Relaxed surfaces of CaMg2As2 (P-3m1)

Miller indices refer to the conventional cell with roughly a = 4.3 Å, c = 7.1 Å. A slab's termination, or an adsorbate's site, needn't be the most stable one. Unless it was free, the lattice is the bulk crystal's, which may come from another functional.

A (11-20) slab (12 As, 6 Ca and 12 Mg atoms), relaxed in r2SCAN+rVV10:
30
Lattice="6.9453 0 0 0 7.4149 0 0 0 25.7224" pbc="T T F"
As 1.757 2.383 7.316
As 5.189 5.032 7.316
Mg 4.347 2.596 7.51
Mg 2.599 4.819 7.51
Ca 0 0 7.607
Ca 0 3.707 9.496
As 5.227 1.236 9.571
Mg 2.521 1.276 9.556
Mg 4.424 6.139 9.556
As 1.719 6.178 9.571
Ca 0 0 11.798
As 1.724 2.463 11.776
Mg 4.41 2.469 11.769
Mg 2.535 4.946 11.769
As 5.221 4.952 11.776
As 5.221 1.245 13.946
Ca 0 3.707 13.925
As 1.724 6.17 13.946
Mg 2.535 1.238 13.953
Mg 4.41 6.177 13.953
Ca 0 0 16.227
Mg 4.424 2.431 16.167
As 1.719 2.471 16.151
As 5.227 4.944 16.151
Mg 2.521 4.984 16.167
Ca 0 3.707 18.116
Mg 2.599 1.111 18.213
Mg 4.347 6.304 18.213
As 5.189 1.325 18.406
As 1.757 6.09 18.406

A (11-20) slab (18 As, 9 Ca and 18 Mg atoms), relaxed in r2SCAN+rVV10 with the first 15 atoms held:
45
Lattice="6.9453 0 0 0 7.4149 0 0 0 32.1439" pbc="T T F"
Mg 2.54 1.236 13.931
As 5.223 1.236 13.931
Ca 0 3.707 13.931
As 1.722 6.179 13.931
Mg 4.405 6.179 13.931
Ca 0 0 16.072
As 1.722 2.472 16.072
Mg 4.405 2.472 16.072
Mg 2.54 4.943 16.072
As 5.223 4.943 16.072
Mg 2.54 1.236 18.212
As 5.223 1.236 18.212
Ca 0 3.707 18.212
As 1.722 6.179 18.212
Mg 4.405 6.179 18.212
As 1.758 2.381 7.288
As 5.188 5.034 7.288
Mg 4.348 2.598 7.485
Mg 2.598 4.817 7.485
Ca 0 0 7.582
As 5.226 1.236 9.549
Mg 2.521 1.279 9.53
Ca 0 3.707 9.475
Mg 4.424 6.136 9.53
As 1.719 6.179 9.549
As 1.726 2.459 11.749
Mg 4.412 2.474 11.746
Mg 2.534 4.941 11.746
As 5.219 4.955 11.749
Ca 0 0 11.763
Ca 0 0 20.381
As 1.726 2.459 20.395
Mg 4.412 2.474 20.398
Mg 2.534 4.941 20.398
As 5.219 4.955 20.395
As 5.226 1.236 22.595
Mg 2.521 1.279 22.614
Mg 4.424 6.136 22.614
As 1.719 6.179 22.595
Ca 0 3.707 22.669
Ca 0 0 24.562
Mg 4.348 2.598 24.659
Mg 2.598 4.817 24.659
As 1.758 2.381 24.856
As 5.188 5.034 24.856
